Relaxed surfaces of Nd3NTe3 (Pnma)

Miller indices refer to the conventional cell with roughly a = 13.9 Å, b = 4.3 Å, c = 14.2 Å. A slab's termination, or an adsorbate's site, needn't be the most stable one. Unless it was free, the lattice is the bulk crystal's, which may come from another functional.

A (100) slab (4 N, 12 Nd and 12 Te atoms), relaxed in r2SCAN:
28
Lattice="4.2981 0 0 0 14.2332 0 0 0 28.6365" pbc="T T F"
Te 1.075 9.825 7.685
Nd 3.224 12.127 8.323
Te 1.075 0.12 8.855
Te 3.224 5.516 9.428
Nd 3.224 8.972 9.956
Nd 3.224 2.282 10.388
N 3.224 11.29 10.382
N 1.075 2.908 11.422
Nd 1.075 11.934 11.426
Nd 1.075 5.199 11.621
Te 1.075 8.625 12.233
Te 3.224 0.013 12.568
Nd 1.075 2.078 13.58
Te 3.224 4.511 13.956
Te 1.075 11.628 14.681
Nd 3.224 9.194 15.057
Te 1.075 7.13 16.069
Te 3.224 1.508 16.403
Nd 3.224 12.316 17.016
Nd 3.224 4.818 17.211
N 3.224 10.025 17.215
Nd 1.075 9.399 18.249
N 1.075 4.173 18.254
Nd 1.075 1.856 18.68
Te 1.075 12.633 19.209
Te 3.224 7.236 19.782
Nd 1.075 5.011 20.314
Te 3.224 2.708 20.951

A (001) slab (4 N, 12 Nd and 12 Te atoms), relaxed in r2SCAN:
28
Lattice="4.2981 0 0 0 13.9037 0 0 0 29.7089" pbc="T T F"
Te 1.075 12.492 7.781
Te 1.075 8.43 9.311
Nd 3.224 6.26 9.708
Nd 3.224 11.333 9.672
Te 1.075 3.835 10.1
Nd 1.075 0.524 10.158
N 3.224 13.483 10.73
N 3.224 6.423 11.921
Te 1.075 10.872 12.246
Nd 1.075 7.546 12.602
Nd 3.224 4.23 12.729
Nd 3.224 13.073 12.96
Te 1.075 1.472 13.378
Te 1.075 5.204 14.773
Te 3.224 8.699 14.936
Te 3.224 12.432 16.33
Nd 1.075 0.831 16.749
Nd 1.075 9.674 16.98
Nd 3.224 6.358 17.107
Te 3.224 3.032 17.463
N 1.075 7.481 17.788
N 1.075 0.421 18.979
Te 3.224 10.069 19.609
Nd 3.224 13.38 19.551
Nd 1.075 2.571 20.037
Nd 1.075 7.644 20.001
Te 3.224 5.473 20.398
Te 3.224 1.412 21.928

A (101) slab (8 N, 24 Nd and 24 Te atoms), relaxed in r2SCAN:
56
Lattice="4.2981 0 0 0 19.8972 0 0 0 36.2076" pbc="T T F"
Te 1.075 1.448 7.727
Te 3.224 12.756 8.533
Nd 3.224 3.503 9.011
Nd 3.224 0.103 9.743
Nd 1.075 14.189 10.134
Te 1.075 5.271 10.34
N 3.224 2.101 10.753
Nd 3.224 11.408 11.406
N 1.075 12.599 11.698
Te 1.075 18.889 11.651
Te 1.075 8.924 11.796
Nd 1.075 2.322 11.969
Te 3.224 15.56 12.198
Nd 3.224 6.783 12.65
Nd 1.075 13.617 13.745
Te 1.075 4.793 14.169
Te 3.224 1.388 14.296
Nd 3.224 18.1 14.266
Te 3.224 11.452 14.563
N 3.224 7.738 14.786
Nd 1.075 8.967 15.056
N 1.075 18.391 15.485
Te 3.224 15.136 16.072
Nd 3.224 5.968 16.217
Nd 1.075 0.638 16.423
Nd 1.075 17.021 17.31
Te 1.075 10.971 17.789
Te 3.224 2.996 18.076
Te 1.075 7.185 18.132
Te 3.224 19.107 18.418
Nd 3.224 13.057 18.897
Nd 3.224 9.544 19.784
Nd 1.075 4.213 19.99
Te 1.075 14.943 20.135
N 3.224 11.688 20.723
Nd 3.224 1.215 21.152
N 1.075 2.444 21.422
Te 1.075 18.627 21.644
Te 1.075 8.794 21.912
Nd 1.075 11.979 21.941
Te 3.224 5.388 22.038
Nd 3.224 16.462 22.463
Nd 1.075 3.399 23.557
Te 1.075 14.519 24.009
Nd 3.224 7.86 24.238
Te 3.224 1.257 24.411
N 3.224 17.48 24.51
Te 3.224 11.189 24.557
Nd 1.075 18.671 24.801
N 1.075 8.08 25.454
Te 3.224 4.91 25.868
Nd 3.224 15.89 26.073
Nd 1.075 10.079 26.464
Nd 1.075 6.678 27.196
Te 1.075 17.323 27.675
Te 3.224 8.733 28.48
